Relaxed structures: Pm-3m TbMg(110) on Fm-3m Cu(110)

4 cells of TbMg(110) on 9 of Cu(110), with [001] along [1-1-4]; the film is strained by −0.1% and −0.1% in the plane and +0.1% along its normal. The learned potential PET-MAD placed the film on the substrate, for up to three pairs of terminations. DFT then relaxed up to 6 Å on each side of the interface, with the rest of the substrate held and the rest of the film rigid, and the same atoms of each slab alone.

The interface (90 Cu, 20 Mg and 20 Tb atoms), relaxed in r2SCAN+rVV10:
130
Lattice="2.5239 7.1388 0 -10.0957 3.5694 0 0 0 38.4" pbc="T T F"
Cu -3.782 1.783 7.247
Cu -1.258 1.783 7.247
Cu -8.83 5.352 7.247
Cu -6.306 5.352 7.247
Cu -3.782 5.352 7.247
Cu -1.258 5.352 7.247
Cu 1.266 5.352 7.247
Cu -6.306 8.921 7.247
Cu -3.782 8.921 7.247
Cu -10.092 3.568 8.383
Cu -7.568 3.568 8.383
Cu -5.044 3.568 8.383
Cu -2.52 3.568 8.383
Cu 0.004 3.568 8.383
Cu -7.568 7.137 8.383
Cu -5.044 7.137 8.383
Cu -2.52 7.137 8.383
Cu 0.004 7.137 8.383
Cu -3.781 1.785 9.68
Cu -1.257 1.785 9.68
Cu -8.829 5.354 9.68
Cu -6.305 5.354 9.68
Cu -3.781 5.354 9.68
Cu -1.257 5.354 9.68
Cu 1.267 5.354 9.68
Cu -6.305 8.924 9.68
Cu -3.781 8.924 9.68
Cu -10.094 3.569 10.915
Cu -7.57 3.569 10.915
Cu -5.046 3.569 10.915
Cu -2.523 3.569 10.915
Cu 0.001 3.569 10.915
Cu -7.57 7.139 10.915
Cu -5.046 7.139 10.915
Cu -2.523 7.139 10.915
Cu 0.001 7.139 10.915
Cu -3.786 1.785 12.153
Cu -1.262 1.785 12.153
Cu -8.834 5.354 12.153
Cu -6.31 5.354 12.153
Cu -3.786 5.354 12.153
Cu -1.262 5.354 12.153
Cu 1.262 5.354 12.153
Cu -6.31 8.924 12.153
Cu -3.786 8.923 12.153
Cu -7.575 3.566 13.406
Cu -5.046 3.573 13.406
Cu -2.529 3.582 13.423
Cu -0.005 3.571 13.416
Cu -7.573 7.138 13.414
Cu -5.049 7.138 13.426
Cu -2.524 7.139 13.414
Cu 0.004 7.137 13.415
Cu -7.568 10.695 13.424
Cu -3.776 1.788 14.664
Cu -1.263 1.784 14.686
Cu 1.258 5.343 14.683
Cu -8.847 5.35 14.665
Cu -6.309 5.355 14.673
Cu -3.794 5.374 14.704
Cu -1.259 5.366 14.683
Cu -6.304 8.903 14.705
Cu -3.789 8.922 14.671
Cu -7.595 3.568 15.894
Cu -5.027 3.573 15.895
Cu -2.498 3.624 15.925
Cu -0.011 3.564 15.925
Cu -7.576 7.114 15.913
Cu 0.009 7.143 15.924
Cu 2.496 7.085 15.927
Cu -2.524 7.163 15.913
Cu -5.05 7.137 15.986
Cu -1.261 1.783 17.23
Cu -3.699 1.9 17.155
Cu -8.918 5.238 17.161
Cu -6.24 5.28 17.16
Cu 1.241 5.279 17.233
Cu -1.246 5.431 17.233
Cu -3.861 8.996 17.152
Cu -3.737 5.406 17.317
Cu -6.363 8.869 17.315
Cu -7.59 6.781 18.326
Cu -2.508 7.508 18.326
Cu -5.019 3.537 18.403
Cu 0.081 3.512 18.41
Cu -7.602 3.591 18.402
Cu -2.366 3.671 18.42
Cu 2.366 7.033 18.426
Cu -0.084 7.197 18.411
Cu -5.048 7.14 18.538
Mg -5.911 5.242 20.174
Mg -4.168 9.032 20.176
Tb -2.743 5.93 20.314
Tb -7.332 8.341 20.328
Tb -3.551 2.306 20.403
Tb -9.053 4.831 20.4
Mg -0.605 3.823 20.791
Mg 0.623 6.883 20.785
Tb -5.028 7.133 23.025
Tb -6.279 3.56 23.063
Mg -8.164 6.308 23.122
Mg -1.884 7.942 23.12
Mg -3.119 4.414 23.151
Mg -6.919 9.862 23.152
Tb -1.241 1.779 23.309
Tb 0.035 5.346 23.384
Tb -3.758 2.669 25.881
Mg -0.603 3.562 25.881
Tb -8.806 4.454 25.881
Mg -5.651 5.346 25.881
Tb -2.496 6.239 25.881
Mg 0.659 7.131 25.881
Tb -7.544 8.023 25.881
Mg -4.389 8.916 25.881
Mg -3.119 4.455 28.526
Mg -8.167 6.239 28.526
Mg -1.857 8.024 28.526
Mg -6.905 9.809 28.526
Tb -1.232 1.776 28.591
Tb -6.28 3.561 28.591
Tb 0.03 5.345 28.591
Tb -5.018 7.13 28.591
Tb -3.755 2.668 31.12
Tb -8.803 4.452 31.12
Tb -2.493 6.237 31.12
Tb -7.541 8.022 31.12
Mg -0.597 3.563 31.261
Mg -5.644 5.347 31.261
Mg 0.666 7.132 31.261
Mg -4.382 8.917 31.261

The strained slab of Pm-3m TbMg(110) alone (20 Mg and 20 Tb atoms), relaxed in r2SCAN+rVV10:
40
Lattice="2.5239 7.1388 0 -10.0957 3.5694 0 0 0 24" pbc="T T F"
Mg -0.587 3.558 6.478
Mg -5.635 5.341 6.477
Mg 0.675 7.127 6.477
Mg -4.373 8.912 6.477
Tb -3.742 2.664 6.826
Tb -8.79 4.45 6.826
Tb -2.48 6.235 6.826
Tb -7.528 8.018 6.826
Tb -1.218 1.772 9.197
Tb -6.266 3.557 9.197
Tb 0.044 5.342 9.197
Tb -5.004 7.126 9.197
Mg -3.11 4.45 9.399
Mg -8.159 6.234 9.4
Mg -1.849 8.018 9.4
Mg -6.896 9.804 9.399
Tb -3.747 2.666 11.999
Mg -0.592 3.559 11.999
Tb -8.795 4.451 11.999
Mg -5.64 5.343 11.999
Tb -2.485 6.236 11.999
Mg 0.67 7.128 11.999
Tb -7.533 8.02 11.999
Mg -4.378 8.913 11.999
Mg -3.107 4.452 14.645
Mg -8.155 6.236 14.645
Mg -1.846 8.021 14.645
Mg -6.893 9.806 14.645
Tb -1.221 1.773 14.71
Tb -6.269 3.557 14.71
Tb 0.041 5.342 14.71
Tb -5.007 7.127 14.71
Tb -3.744 2.665 17.239
Tb -8.792 4.449 17.239
Tb -2.482 6.234 17.239
Tb -7.53 8.019 17.239
Mg -0.585 3.56 17.38
Mg -5.633 5.344 17.38
Mg 0.677 7.129 17.38
Mg -4.371 8.914 17.38
